Relaxed point defects in Li2ZnSnSe4 (I-4)

Each is one defect in a periodic cell, named by the atoms that it adds and removes. Nearby atoms may have rearranged, and its site needn't be the most stable one. Unless it was free, the lattice is the bulk crystal's, which may come from another functional.

One Se vacancy (Li12Se23Sn6Zn6, charge +2), relaxed in r2SCAN+rVV10:
47
Lattice="2.9434 -8.8303 -5.618 2.9434 8.8303 -5.618 8.8303 -2.9434 5.618" pbc="T T T"
Li 5.835 -2.973 -8.575
Li 5.731 3.101 -8.268
Zn 9.116 -0.475 -7.993
Se 4.301 -4.424 -7.102
Se 4.413 1.39 -7.118
Se 7.285 -1.588 -7.034
Sn 6.254 -5.439 -6.018
Sn 5.886 0.007 -5.591
Sn 5.882 5.86 -5.608
Li 8.879 -2.935 -5.52
Se 13.156 -4.399 -4.151
Se 7.401 1.465 -4.188
Se 4.454 4.333 -4.184
Se 7.311 -4.399 -4.056
Se 4.411 -1.459 -4.148
Se 10.357 -1.462 -4.133
Zn 5.999 2.943 -2.903
Li 8.838 -5.999 -2.812
Zn 11.721 -2.971 -2.793
Zn 5.824 -2.849 -2.772
Li 2.875 0.013 -2.839
Li 8.855 -0.004 -2.779
Se 10.249 -4.401 -1.495
Se 7.319 -1.469 -1.463
Se 4.453 1.515 -1.527
Se 10.341 1.527 -1.48
Se 10.346 -10.238 -1.438
Se 7.298 -7.437 -1.433
Se 4.476 -4.381 -1.448
Se 1.473 -1.488 -1.433
Se 7.291 4.401 -1.445
Li 11.557 5.685 -0.153
Li 11.775 -0.021 -0.078
Li 5.908 -5.868 0.016
Li 11.743 -5.773 -0.01
Sn 8.791 -2.948 -0.011
Li 5.916 0.036 -0.007
Sn 8.812 2.929 -0.026
Sn 8.875 -8.799 0.059
Se 10.312 -7.256 1.444
Se 10.294 -1.452 1.391
Se 4.39 -1.417 1.411
Se 7.395 1.426 1.447
Se 7.372 -4.424 1.478
Zn 8.823 -0.082 2.706
Zn 8.831 -5.846 2.81
Li 5.882 -2.927 2.819

One Se vacancy (Li12Se23Sn6Zn6, charge -2), loosely relaxed in r2SCAN+rVV10:
47
Lattice="2.9434 -8.8303 -5.618 2.9434 8.8303 -5.618 8.8303 -2.9434 5.618" pbc="T T T"
Li 5.847 -0.094 -10.891
Li 5.903 -3.111 -8.432
Zn 9.053 -0.109 -8.193
Se 7.32 -1.405 -7.173
Se 4.436 1.409 -7.163
Se 4.413 -4.488 -7.048
Li 8.894 -2.886 -5.714
Li 3.023 2.996 -5.709
Sn 5.845 -0.033 -5.591
Sn 5.567 -6.175 -5.335
Li 8.741 2.939 -5.331
Se 7.337 -4.37 -4.475
Se 10.399 -1.417 -4.293
Se 4.525 4.419 -4.256
Se 4.436 -1.572 -4.147
Se 7.239 1.424 -4.056
Se 13.122 -4.51 -4.036
Li 8.689 -5.813 -2.964
Zn 6.028 -3.108 -2.927
Zn 11.662 -2.905 -2.872
Li 2.967 -5.812 -2.834
Li 8.889 -0.065 -2.835
Li 2.922 0.028 -2.825
Zn 5.75 2.948 -2.745
Se 6.898 -6.968 -1.593
Se 4.716 -4.644 -1.526
Se 10.275 -4.4 -1.501
Se 7.297 -1.52 -1.502
Se 10.34 1.554 -1.488
Se 7.383 4.353 -1.507
Se 4.346 1.517 -1.42
Se 10.68 -10.446 -1.308
Se 1.314 -1.231 -1.33
Sn 8.905 -8.654 -0.294
Sn 3.05 -2.925 -0.24
Li 5.83 0.024 -0.056
Li 11.764 -5.936 -0.043
Sn 8.819 -2.922 -0.042
Sn 8.774 2.875 0.024
Se 10.336 -1.407 1.32
Se 7.393 -4.378 1.468
Se 4.428 -1.417 1.503
Se 7.358 1.351 1.496
Se 10.281 -7.233 1.551
Zn 8.888 -5.724 2.874
Li 6.03 -2.841 2.914
Zn 8.932 -0.063 2.86

One Se vacancy (Li12Se23Sn6Zn6, charge +1, atomic moments summing to 0.6 μB), loosely relaxed in r2SCAN+rVV10:
47
Lattice="2.9434 -8.8303 -5.618 2.9434 8.8303 -5.618 8.8303 -2.9434 5.618" pbc="T T T"
Li 5.683 -3.01 -8.554
Li 5.807 3.08 -8.32
Zn 9.107 -0.503 -7.991
Se 4.442 1.406 -7.126
Se 4.213 -4.431 -7.015
Se 7.276 -1.627 -7.027
Sn 6.607 -5.052 -6.402
Li 2.934 -2.845 -5.578
Sn 5.901 -0.002 -5.599
Sn 11.805 0.001 -5.558
Sn 5.854 5.837 -5.602
Li 8.816 -3.043 -5.38
Se 7.468 1.464 -4.265
Se 13.16 -4.35 -4.201
Se 10.335 -1.479 -4.119
Se 4.434 -1.44 -4.135
Se 4.462 4.316 -4.124
Se 7.201 -4.521 -3.974
Zn 5.989 2.76 -2.887
Li 8.858 -5.943 -2.802
Zn 11.731 -2.97 -2.782
Zn 5.891 -2.85 -2.808
Li 2.896 0.034 -2.825
Li 8.842 -0.001 -2.766
Li 8.785 5.868 -2.802
Se 10.303 -10.242 -1.481
Se 7.319 -7.464 -1.454
Se 4.473 -4.345 -1.458
Se 1.463 -1.506 -1.451
Se 4.448 1.455 -1.514
Se 10.331 1.524 -1.452
Se 7.251 4.353 -1.457
Se 10.287 -4.384 -1.435
Se 7.303 -1.437 -1.423
Li 11.575 5.733 -0.203
Li 5.937 -5.842 -0.061
Sn 8.797 -2.91 0.001
Li 11.786 -0.026 -0.043
Li 5.871 0.075 0.011
Sn 8.792 2.94 -0.018
Se 4.375 -1.439 1.409
Se 10.277 -1.432 1.432
Se 7.377 1.446 1.446
Se 10.283 -7.283 1.463
Se 7.371 -4.423 1.462
Zn 8.806 -5.858 2.812
Zn 8.841 0 2.754

One Se vacancy (Li12Se23Sn6Zn6, charge -1, atomic moments summing to 0.6 μB), loosely relaxed in r2SCAN+rVV10:
47
Lattice="2.9434 -8.8303 -5.618 2.9434 8.8303 -5.618 8.8303 -2.9434 5.618" pbc="T T T"
Li 5.852 -3.056 -8.431
Zn 9.075 -0.22 -8.168
Se 4.431 1.438 -7.163
Se 7.314 -1.425 -7.147
Se 4.425 -4.487 -7.04
Li 8.809 -2.963 -5.675
Sn 5.868 0.023 -5.598
Li 14.64 -3.011 -5.537
Li 8.785 2.959 -5.547
Sn 5.549 -6.184 -5.326
Se 7.273 -4.409 -4.354
Se 4.444 -1.512 -4.183
Se 10.318 -1.492 -4.209
Se 4.45 4.367 -4.183
Se 13.177 -4.436 -4.112
Se 7.29 1.506 -4.119
Li 8.758 -5.811 -2.951
Zn 5.985 -3.001 -2.912
Li 2.998 -5.843 -2.823
Zn 11.702 -2.936 -2.836
Li 2.974 0.038 -2.826
Li 8.847 -0.015 -2.825
Zn 5.783 2.913 -2.716
Se 7.2 -7.228 -1.527
Se 4.551 -4.433 -1.5
Se 10.298 -4.401 -1.48
Se 7.313 -1.496 -1.484
Se 10.349 1.547 -1.491
Se 7.357 4.379 -1.501
Se 10.484 -10.313 -1.418
Se 1.434 -1.368 -1.385
Se 4.351 1.52 -1.388
Li 11.809 -5.901 -0.077
Sn 2.969 -2.97 -0.056
Li 11.803 0.009 -0.076
Li 5.865 0.05 -0.076
Sn 8.884 -8.73 -0.034
Sn 8.833 -2.917 -0.031
Sn 8.806 2.923 -0.006
Se 7.407 -4.423 1.437
Se 4.436 -1.429 1.44
Se 10.308 -1.419 1.386
Se 7.378 1.413 1.447
Se 10.363 -7.225 1.54
Zn 8.884 -5.78 2.843
Li 5.974 -2.908 2.842
Zn 8.903 0.028 2.827

One Li vacancy (Li11Se24Sn6Zn6, charge -1), relaxed in r2SCAN+rVV10:
47
Lattice="2.9434 -8.8303 -5.618 2.9434 8.8303 -5.618 8.8303 -2.9434 5.618" pbc="T T T"
Li 5.897 -2.952 -8.431
Se 4.525 1.489 -7.191
Se 4.4 -4.446 -7.06
Se 7.395 -1.447 -7.074
Sn 5.854 0.01 -5.653
Li 3.01 2.905 -5.707
Sn 5.871 -5.915 -5.576
Li 8.835 -2.943 -5.633
Li 2.976 -8.758 -5.53
Li 2.908 -3.011 -5.541
Se 7.346 -4.375 -4.166
Se 4.448 -1.498 -4.159
Se 10.333 -1.518 -4.167
Se 7.325 1.49 -4.178
Se 4.446 4.388 -4.183
Se 13.209 -4.39 -4.148
Se 4.4 -7.248 -4.036
Zn 5.837 -8.799 -2.846
Li 8.839 -5.874 -2.8
Zn 5.849 -2.997 -2.783
Zn 11.812 -2.892 -2.762
Li 2.927 -0.016 -2.808
Li 8.82 -0.018 -2.825
Zn 5.88 2.936 -2.831
Se 4.301 -4.423 -1.578
Se 7.344 -7.4 -1.462
Se 7.317 -1.53 -1.459
Se 4.434 1.503 -1.459
Se 10.324 1.504 -1.474
Se 7.337 4.374 -1.469
Se 10.332 -10.265 -1.441
Se 10.367 -4.378 -1.432
Se 1.401 -1.474 -1.425
Li 5.818 -5.857 -0.093
Sn 8.847 -8.797 0.041
Sn 2.96 -2.953 -0.042
Sn 8.832 -2.951 0.002
Li 5.879 -0.006 -0.005
Sn 8.847 2.942 -0.001
Se 7.388 -4.465 1.433
Se 10.285 -1.43 1.434
Se 4.363 -1.438 1.452
Se 7.397 1.441 1.457
Se 10.317 -7.453 1.579
Zn 8.875 -5.908 2.772
Li 5.896 -2.934 2.799
Zn 8.844 -0.001 2.829

One Zn vacancy (Li12Se24Sn6Zn5, charge -2), loosely relaxed in r2SCAN+rVV10:
47
Lattice="2.9434 -8.8303 -5.618 2.9434 8.8303 -5.618 8.8303 -2.9434 5.618" pbc="T T T"
Li 5.914 -3.058 -8.481
Zn 8.824 -0.035 -8.446
Li 5.87 2.956 -8.378
Se 7.396 -1.502 -7.109
Se 4.333 -4.44 -7.042
Se 4.412 1.413 -7.016
Sn 5.883 -5.962 -5.667
Li 8.901 -3.097 -5.743
Li 14.708 -2.948 -5.615
Sn 5.994 -0.021 -5.565
Sn 11.752 -0.006 -5.613
Sn 5.823 5.904 -5.571
Li 8.691 2.879 -5.512
Li 3.087 3.015 -5.475
Se 7.294 -4.411 -4.183
Se 10.336 -1.556 -4.178
Se 4.444 -1.524 -4.193
Se 4.405 -7.382 -4.126
Se 13.252 -4.405 -4.123
Se 7.205 1.489 -4.029
Se 4.653 4.373 -4.031
Li 8.859 0.052 -2.859
Li 8.805 -5.907 -2.837
Zn 5.871 -2.959 -2.824
Zn 11.823 -2.94 -2.782
Li 3.037 0.038 -2.773
Zn 11.744 2.962 -2.778
Li 8.734 5.893 -2.785
Se 4.451 1.705 -1.605
Se 7.338 4.215 -1.598
Se 10.311 -10.261 -1.472
Se 10.306 -4.377 -1.466
Se 1.452 -1.455 -1.498
Se 7.346 -1.495 -1.492
Se 7.287 -7.383 -1.427
Se 4.43 -4.349 -1.431
Se 10.402 1.48 -1.385
Li 5.82 0.145 -0.174
Sn 8.83 3.013 -0.051
Li 11.744 -5.878 0.002
Sn 8.809 -2.927 0.004
Se 4.421 -1.357 1.372
Se 7.397 1.459 1.412
Se 10.244 -7.329 1.465
Se 7.362 -4.426 1.465
Se 10.267 -1.453 1.471
Zn 8.818 0.033 2.787

One Zn vacancy (Li12Se24Sn6Zn5, charge -1, atomic moments summing to 0.6 μB), loosely relaxed in r2SCAN+rVV10:
47
Lattice="2.9434 -8.8303 -5.618 2.9434 8.8303 -5.618 8.8303 -2.9434 5.618" pbc="T T T"
Li 5.927 -3.036 -8.421
Zn 8.828 -0.018 -8.443
Li 5.878 2.953 -8.408
Se 4.346 -4.443 -7.054
Se 7.409 -1.464 -7.075
Se 4.391 1.428 -7.064
Li 8.895 -3.087 -5.725
Sn 5.876 -5.942 -5.648
Li 14.704 -2.945 -5.615
Sn 5.932 0.01 -5.596
Sn 11.753 -0.004 -5.608
Sn 5.902 5.868 -5.602
Li 3.02 2.925 -5.527
Li 8.754 2.927 -5.548
Se 7.312 -4.408 -4.188
Se 4.45 -1.502 -4.182
Se 10.315 -1.538 -4.177
Se 4.415 -7.391 -4.139
Se 13.258 -4.404 -4.116
Se 7.183 1.593 -4.076
Se 4.617 4.289 -4.091
Li 8.803 -5.906 -2.824
Zn 11.788 -2.955 -2.793
Zn 5.903 -2.943 -2.845
Li 3.016 0.027 -2.755
Li 8.838 0.055 -2.817
Zn 11.759 2.951 -2.789
Li 8.755 5.885 -2.774
Se 4.45 1.725 -1.606
Se 7.335 4.201 -1.59
Se 10.305 -10.264 -1.462
Se 4.466 -4.371 -1.473
Se 10.302 -4.384 -1.459
Se 1.456 -1.5 -1.454
Se 7.338 -1.487 -1.479
Se 7.292 -7.387 -1.426
Se 10.386 1.495 -1.395
Li 5.835 0.144 -0.149
Li 11.751 -5.875 0.004
Sn 8.814 -2.932 0.004
Sn 8.827 3.009 -0.02
Se 4.416 -1.381 1.393
Se 7.393 1.455 1.426
Se 10.253 -7.33 1.459
Se 7.375 -4.419 1.476
Se 10.256 -1.466 1.491
Zn 8.807 0.024 2.803

One Sn vacancy (Li12Se24Sn5Zn6, charge -4), relaxed in r2SCAN+rVV10:
47
Lattice="2.9434 -8.8303 -5.618 2.9434 8.8303 -5.618 8.8303 -2.9434 5.618" pbc="T T T"
Li 5.87 -0.005 -11.107
Li 6.027 -2.859 -8.356
Zn 8.788 -0.223 -8.365
Li 5.764 2.875 -8.362
Se 4.386 -4.434 -7.1
Se 7.316 -1.344 -7.022
Se 4.431 1.426 -6.992
Li 8.65 -2.834 -5.697
Sn 5.882 -5.909 -5.63
Li 3.034 -2.802 -5.603
Sn 11.731 0.032 -5.602
Li 3.069 2.843 -5.629
Sn 5.905 5.824 -5.612
Li 8.745 2.767 -5.539
Se 7.284 -4.403 -4.151
Se 10.271 -1.479 -4.214
Se 4.473 -1.445 -4.234
Se 7.301 1.399 -4.19
Se 4.485 -7.383 -4.121
Se 13.165 -4.377 -4.057
Se 4.487 4.382 -4.114
Li 8.845 -5.88 -2.858
Zn 5.651 -2.912 -2.919
Li 3.007 -0.144 -2.862
Zn 6.123 2.889 -2.909
Li 8.796 0.106 -2.848
Zn 11.795 2.918 -2.787
Li 8.805 5.876 -2.811
Zn 11.803 -2.683 -2.697
Se 7.364 -7.411 -1.54
Se 10.311 -4.351 -1.504
Se 7.343 -1.572 -1.531
Se 4.423 1.558 -1.543
Se 10.328 -10.272 -1.421
Se 4.448 -4.463 -1.42
Se 1.416 -1.506 -1.384
Se 10.39 1.483 -1.375
Se 7.312 4.441 -1.364
Li 5.905 0.014 -0.184
Sn 8.803 -2.965 -0.015
Sn 8.874 2.993 0.007
Se 4.465 -1.434 1.343
Se 10.3 -7.274 1.389
Se 7.396 1.418 1.395
Se 7.373 -4.495 1.459
Se 10.248 -1.489 1.486
Zn 8.834 -0.003 2.814

One Sn vacancy (Li12Se24Sn5Zn6, charge -3, atomic moments summing to 0.6 μB), relaxed in r2SCAN+rVV10:
47
Lattice="2.9434 -8.8303 -5.618 2.9434 8.8303 -5.618 8.8303 -2.9434 5.618" pbc="T T T"
Li 5.881 -0.006 -11.144
Li 5.97 -2.876 -8.381
Zn 8.763 -0.154 -8.372
Li 5.834 2.887 -8.394
Se 4.381 -4.435 -7.097
Se 7.245 -1.312 -7.049
Se 4.508 1.379 -7.039
Li 8.645 -2.793 -5.665
Sn 5.896 -5.892 -5.64
Li 3.056 -2.806 -5.597
Sn 11.751 0.033 -5.599
Li 3.091 2.799 -5.601
Sn 5.898 5.841 -5.612
Li 8.71 2.761 -5.547
Se 4.485 -7.372 -4.152
Se 7.294 -4.387 -4.153
Se 10.297 -1.467 -4.173
Se 4.525 -1.418 -4.232
Se 7.22 1.373 -4.205
Se 13.176 -4.389 -4.099
Se 4.484 4.389 -4.11
Li 8.839 -5.879 -2.851
Zn 5.698 -2.901 -2.906
Li 3.026 -0.114 -2.859
Zn 6.102 2.899 -2.885
Li 8.756 0.093 -2.847
Zn 11.791 2.919 -2.786
Li 8.814 5.872 -2.809
Zn 11.826 -2.76 -2.721
Se 7.352 -7.406 -1.514
Se 10.327 -4.362 -1.493
Se 7.337 -1.566 -1.505
Se 4.433 1.556 -1.529
Se 10.328 -10.271 -1.427
Se 4.451 -4.437 -1.428
Se 1.431 -1.502 -1.413
Se 10.376 1.465 -1.399
Se 7.307 4.444 -1.367
Li 5.883 0.005 -0.143
Sn 8.803 -2.976 -0.01
Sn 8.857 2.968 -0.001
Se 10.309 -7.29 1.42
Se 4.426 -1.432 1.394
Se 7.388 1.415 1.409
Se 7.367 -4.506 1.457
Se 10.25 -1.498 1.485
Zn 8.834 -0.005 2.812

One interstitial Se atom (Li12Se25Sn6Zn6, charge -2), loosely relaxed in r2SCAN+rVV10:
49
Lattice="2.9434 -8.8303 -5.618 2.9434 8.8303 -5.618 8.8303 -2.9434 5.618" pbc="T T T"
Li 5.979 -2.973 -8.528
Li 6.022 2.919 -8.243
Se 4.433 -4.421 -7.211
Se 7.414 -1.406 -7.156
Se 4.447 1.277 -7.168
Li 8.951 -2.879 -5.797
Sn 5.857 -5.842 -5.673
Sn 5.861 -0.119 -5.615
Li 14.556 -2.91 -5.542
Li 8.813 2.896 -5.367
Sn 10.994 0.716 -4.833
Se 7.389 -4.285 -4.369
Se 4.264 -7.272 -4.333
Se 4.461 4.358 -4.324
Se 13.211 -4.492 -4.205
Se 4.423 -1.632 -4.159
Se 7.248 1.358 -4.089
Se 10.262 -1.785 -4.042
Zn 5.718 -8.619 -2.916
Li 8.789 -5.902 -2.93
Li 2.957 0.014 -2.886
Zn 5.839 2.953 -2.865
Zn 11.731 -3.149 -2.79
Zn 5.949 -3.043 -2.829
Li 8.8 -0.222 -2.791
Se 6.823 -6.837 -1.808
Se 10.302 1.549 -1.681
Se 8.875 -8.646 -1.616
Se 7.378 4.37 -1.591
Se 4.437 1.51 -1.464
Se 10.32 -4.588 -1.41
Se 7.265 -1.555 -1.379
Se 1.435 -1.296 -1.355
Se 4.582 -4.409 -1.316
Li 11.862 0.057 -0.34
Sn 8.889 -2.998 -0.055
Sn 2.993 -2.854 -0.064
Sn 8.829 2.874 -0.098
Li 11.728 -6.116 0.028
Li 5.835 -0.007 0.075
Se 10.481 -1.429 1.17
Se 7.452 1.4 1.424
Se 7.512 -4.459 1.461
Se 4.296 -1.39 1.54
Se 10.473 -7.352 1.745
Zn 9.036 -0.12 2.643
Li 5.976 -2.887 2.739
Zn 9.076 -5.771 2.846
Se 7.707 -1.622 3.912

One interstitial Se atom (Li12Se25Sn6Zn6, charge -1, atomic moments summing to 0.7 μB), loosely relaxed in r2SCAN+rVV10:
49
Lattice="2.9434 -8.8303 -5.618 2.9434 8.8303 -5.618 8.8303 -2.9434 5.618" pbc="T T T"
Li 5.83 0.038 -11.091
Li 5.926 -2.949 -8.527
Li 5.937 2.954 -8.334
Se 4.442 -4.44 -7.191
Se 4.45 1.312 -7.191
Se 7.39 -1.462 -7.114
Sn 5.87 -5.866 -5.661
Li 8.875 -2.951 -5.712
Sn 5.857 -0.094 -5.623
Li 8.594 3.088 -5.359
Sn 11.09 0.615 -5
Se 4.427 4.382 -4.301
Se 4.367 -7.295 -4.219
Se 7.392 -4.414 -4.236
Se 13.187 -4.439 -4.226
Se 4.423 -1.629 -4.195
Se 7.242 1.39 -4.09
Se 10.174 -1.672 -4.023
Li 2.985 0.001 -2.897
Zn 5.825 2.975 -2.856
Zn 5.778 -8.695 -2.787
Li 8.79 -6.097 -2.823
Zn 11.727 -3.062 -2.83
Zn 5.93 -3.033 -2.841
Li 8.745 -0.13 -2.714
Se 9.073 -8.911 -1.653
Se 10.327 1.572 -1.668
Se 7.363 4.407 -1.582
Se 6.838 -6.962 -1.505
Se 10.295 -4.542 -1.515
Se 4.446 1.505 -1.47
Se 4.436 -4.337 -1.387
Se 7.23 -1.553 -1.382
Se 1.437 -1.291 -1.38
Li 11.875 0.068 -0.336
Li 11.731 -6.03 -0.068
Sn 8.871 -3.002 -0.091
Sn 8.838 2.922 -0.128
Sn 2.937 -2.82 -0.022
Li 5.84 0.002 0.072
Se 10.525 -1.48 1.111
Se 7.477 -4.462 1.417
Se 7.523 1.388 1.381
Se 4.314 -1.397 1.548
Se 10.406 -7.265 1.632
Zn 9.15 -0.106 2.559
Zn 9.012 -5.733 2.839
Li 6.007 -2.889 2.752
Se 7.893 -1.707 3.85

One interstitial Sn atom (Li12Se24Sn7Zn6, charge +4), loosely relaxed in r2SCAN+rVV10:
49
Lattice="2.9434 -8.8303 -5.618 2.9434 8.8303 -5.618 8.8303 -2.9434 5.618" pbc="T T T"
Li 5.922 -0.063 -11.094
Li 5.946 -2.911 -8.317
Zn 8.839 0.141 -8.178
Se 4.488 -4.518 -7.072
Se 7.463 -1.452 -7.008
Se 4.469 1.504 -7.008
Sn 5.986 0.057 -5.611
Li 3.026 3.002 -5.612
Sn 5.819 -5.906 -5.461
Li 8.906 -2.854 -5.522
Sn 11.825 0.036 -5.452
Sn 5.83 5.729 -5.502
Se 4.446 -1.508 -4.254
Se 7.417 -4.427 -4.173
Se 7.444 1.483 -4.109
Se 4.446 -7.42 -4.023
Se 13.223 -4.4 -3.971
Se 10.348 -1.447 -4.037
Se 4.469 4.335 -3.962
Li 2.755 0.044 -3.145
Zn 5.825 -3.093 -3.049
Zn 6.083 2.913 -2.787
Li 3.008 -5.82 -2.717
Zn 11.818 -2.826 -2.722
Li 8.936 0.09 -2.707
Li 8.792 -5.794 -2.644
Li 8.894 5.85 -2.628
Li 4.274 -1.436 -1.755
Se 4.557 -4.325 -1.351
Se 10.314 -4.269 -1.435
Se 1.609 -1.468 -1.36
Se 7.269 -1.454 -1.424
Se 4.492 1.407 -1.394
Se 10.438 1.583 -1.407
Se 10.329 -10.329 -1.271
Se 7.437 -7.342 -1.344
Se 7.306 4.391 -1.337
Li 11.748 -5.916 -0.108
Sn 8.987 3.074 -0.012
Li 6.008 -5.872 0.103
Sn 8.856 -2.969 0.129
Sn 6.002 0.059 0.241
Se 10.198 -1.257 1.391
Se 10.394 -7.276 1.517
Se 7.428 -4.407 1.6
Se 4.41 -1.438 1.629
Se 7.486 1.546 1.651
Zn 8.966 -5.844 2.838
Zn 8.85 -0.157 3.057

One interstitial Sn atom (Li12Se24Sn7Zn6, charge +1, atomic moments summing to 0.7 μB), relaxed in r2SCAN+rVV10:
49
Lattice="2.9434 -8.8303 -5.618 2.9434 8.8303 -5.618 8.8303 -2.9434 5.618" pbc="T T T"
Zn 8.873 -0.019 -8.394
Li 6.02 -2.862 -8.211
Se 4.517 1.363 -7.184
Se 4.317 -4.567 -6.882
Se 7.486 -1.403 -6.947
Sn 5.943 0.04 -5.565
Sn 5.974 -5.959 -5.519
Li 2.935 -2.924 -5.507
Li 8.795 -2.898 -5.478
Sn 11.737 -0.07 -5.523
Li 3.025 8.699 -5.519
Se 4.408 4.44 -4.41
Se 13.122 -4.471 -4.222
Se 4.475 -7.433 -4.117
Se 7.418 -4.455 -4.081
Se 4.51 -1.492 -4.146
Se 7.324 1.584 -4.113
Se 10.325 -1.537 -4.02
Zn 5.803 3.093 -2.927
Li 3.011 -5.869 -2.845
Zn 11.8 -3.025 -2.759
Zn 5.952 -2.95 -2.82
Li 3.071 0.037 -2.799
Li 8.812 0.024 -2.803
Li 8.902 -5.972 -2.712
Se 7.004 4.883 -1.817
Se 1.472 -1.435 -1.557
Se 4.491 -4.378 -1.498
Se 7.37 -1.506 -1.458
Se 4.547 1.585 -1.474
Se 10.198 1.661 -1.518
Se 7.373 -7.443 -1.41
Se 10.371 -4.437 -1.402
Se 10.206 -10.537 -1.258
Li 11.827 -0.148 -0.353
Sn 8.313 3.269 -0.289
Sn 3.006 -2.855 -0.129
Li 5.886 -5.91 -0.028
Sn 8.807 -3.009 -0.014
Li 6.003 0.061 -0.029
Se 4.385 -1.308 1.313
Se 7.361 -4.472 1.445
Sn 10.271 1.468 1.355
Se 10.271 -7.374 1.486
Se 10.257 -1.509 1.48
Se 7.464 1.303 1.637
Li 5.883 -2.82 2.579
Zn 8.865 -5.869 2.777
Zn 8.694 -0.32 3.119

Se in place of one Li atom (Li11Se25Sn6Zn6, charge +1), loosely relaxed in r2SCAN+rVV10:
48
Lattice="2.9434 -8.8303 -5.618 2.9434 8.8303 -5.618 8.8303 -2.9434 5.618" pbc="T T T"
Li 5.987 -2.948 -8.415
Se 4.441 -4.39 -7.066
Se 7.392 -1.382 -7.105
Se 4.436 1.485 -7.092
Li 8.833 -2.896 -5.698
Sn 5.966 -5.818 -5.578
Li 2.971 -2.931 -5.603
Sn 5.877 -0.007 -5.607
Li 2.949 2.914 -5.626
Li 8.798 2.97 -5.603
Sn 5.972 5.816 -5.524
Se 4.514 -7.338 -4.251
Se 7.413 -4.286 -4.164
Se 10.321 -1.49 -4.207
Se 7.336 1.492 -4.169
Se 4.434 4.349 -4.167
Se 13.039 -4.526 -4.148
Se 4.439 -1.484 -4.122
Li 3.032 -5.926 -2.852
Zn 5.871 -8.735 -2.834
Li 8.843 -5.84 -2.82
Zn 5.931 -2.911 -2.8
Li 8.808 -0.031 -2.839
Zn 5.87 2.896 -2.827
Zn 11.735 2.87 -2.839
Li 8.842 5.776 -2.814
Zn 11.719 -2.794 -2.725
Li 2.974 0.047 -2.74
Se 10.144 -10.105 -1.587
Se 7.301 -7.29 -1.466
Se 4.467 -4.373 -1.48
Se 10.378 -4.369 -1.46
Se 1.496 -1.638 -1.467
Se 10.312 1.441 -1.464
Se 7.3 4.356 -1.479
Se 7.351 -1.483 -1.418
Se 4.479 1.514 -1.409
Se 11.172 5.402 -0.417
Sn 8.66 2.767 -0.08
Sn 8.755 -8.696 0.042
Sn 8.86 -2.939 0.006
Li 5.836 -0.07 0.029
Se 7.429 -4.463 1.442
Se 10.313 -7.34 1.481
Se 4.387 -1.477 1.547
Se 10.316 -1.466 1.483
Se 7.335 1.348 1.517
Zn 8.963 0.038 2.814

Se in place of one Li atom (Li11Se25Sn6Zn6, charge -1), loosely relaxed in r2SCAN+rVV10:
48
Lattice="2.9434 -8.8303 -5.618 2.9434 8.8303 -5.618 8.8303 -2.9434 5.618" pbc="T T T"
Li 5.981 0.088 -11.009
Li 5.925 -2.986 -8.522
Se 7.43 -1.522 -7.155
Se 4.53 -4.503 -7.097
Se 4.212 1.114 -6.91
Li 3.27 -2.791 -5.791
Li 8.807 -3.046 -5.718
Li 3.011 2.98 -5.731
Sn 5.973 -5.964 -5.576
Sn 6.011 -0.114 -5.609
Sn 11.919 -0.083 -5.293
Se 7.442 -4.449 -4.155
Se 10.188 -1.66 -4.202
Se 7.399 1.484 -4.212
Se 4.507 4.374 -4.233
Se 13.169 -4.421 -4.147
Se 4.573 -1.547 -4.096
Se 4.555 -7.266 -3.974
Se 13.318 0.155 -3.055
Li 2.958 -0.029 -2.855
Zn 5.908 2.897 -2.88
Zn 5.98 -8.825 -2.786
Zn 5.961 -3.077 -2.763
Zn 11.587 -3.08 -2.845
Li 8.892 -0.026 -2.832
Li 8.777 -6.039 -2.724
Li 8.818 6.048 -2.658
Se 4.387 -4.45 -1.552
Se 7.35 -1.505 -1.487
Se 4.496 1.456 -1.495
Se 10.405 1.561 -1.523
Se 7.347 4.339 -1.514
Se 10.222 -4.462 -1.407
Se 10.438 -10.256 -1.311
Se 7.409 -7.557 -1.289
Se 1.46 -1.39 -1.338
Li 5.933 -5.87 -0.075
Sn 3.034 -2.947 -0.053
Sn 8.807 -2.907 0.032
Li 5.935 -0.014 -0.018
Sn 8.84 2.908 -0.04
Se 10.185 -6.631 1.089
Se 4.438 -1.427 1.438
Se 10.297 -1.412 1.437
Se 7.244 -4.264 1.496
Se 7.427 1.416 1.469
Zn 8.795 -5.617 2.821
Zn 8.859 -0.013 2.863

Se in place of one Li atom (Li11Se25Sn6Zn6, charge -2, atomic moments summing to 0.7 μB), relaxed in r2SCAN+rVV10:
48
Lattice="2.9434 -8.8303 -5.618 2.9434 8.8303 -5.618 8.8303 -2.9434 5.618" pbc="T T T"
Li 5.936 0.066 -11.022
Se 4.501 3.201 -8.556
Li 5.941 -2.998 -8.526
Se 7.442 -1.515 -7.17
Se 4.518 -4.497 -7.118
Se 4.232 1.077 -6.929
Li 3.279 -2.8 -5.761
Li 3.051 2.968 -5.796
Li 8.8 -3.05 -5.738
Sn 5.935 -5.966 -5.571
Sn 6.019 -0.113 -5.604
Sn 11.902 -0.076 -5.297
Se 7.432 -4.431 -4.193
Se 10.125 -1.752 -4.156
Se 7.419 1.48 -4.198
Se 4.51 4.35 -4.25
Se 13.163 -4.447 -4.138
Se 4.589 -1.554 -4.081
Se 4.451 -7.255 -4.025
Li 2.954 -0.035 -2.857
Zn 5.913 2.886 -2.879
Zn 5.928 -8.759 -2.828
Zn 11.568 -3.109 -2.836
Li 8.917 -0.047 -2.83
Li 8.756 -6.017 -2.749
Zn 6.004 -3.05 -2.748
Se 4.483 -4.442 -1.516
Se 4.49 1.456 -1.489
Se 10.417 1.568 -1.531
Se 7.343 4.335 -1.517
Se 10.483 -10.34 -1.374
Se 7.329 -7.475 -1.38
Se 10.221 -4.499 -1.377
Se 7.357 -1.471 -1.45
Se 1.46 -1.366 -1.305
Li 5.956 -5.873 -0.058
Sn 3.044 -2.966 -0.078
Sn 8.821 -2.912 0.034
Li 5.91 -0.011 0.014
Sn 8.835 2.888 -0.041
Se 10.255 -6.574 1.194
Se 4.398 -1.42 1.442
Se 10.342 -1.396 1.394
Se 7.245 -4.261 1.492
Se 7.424 1.403 1.485
Zn 8.808 -5.576 2.839
Li 5.864 -2.778 2.936
Zn 8.866 -0.066 2.861
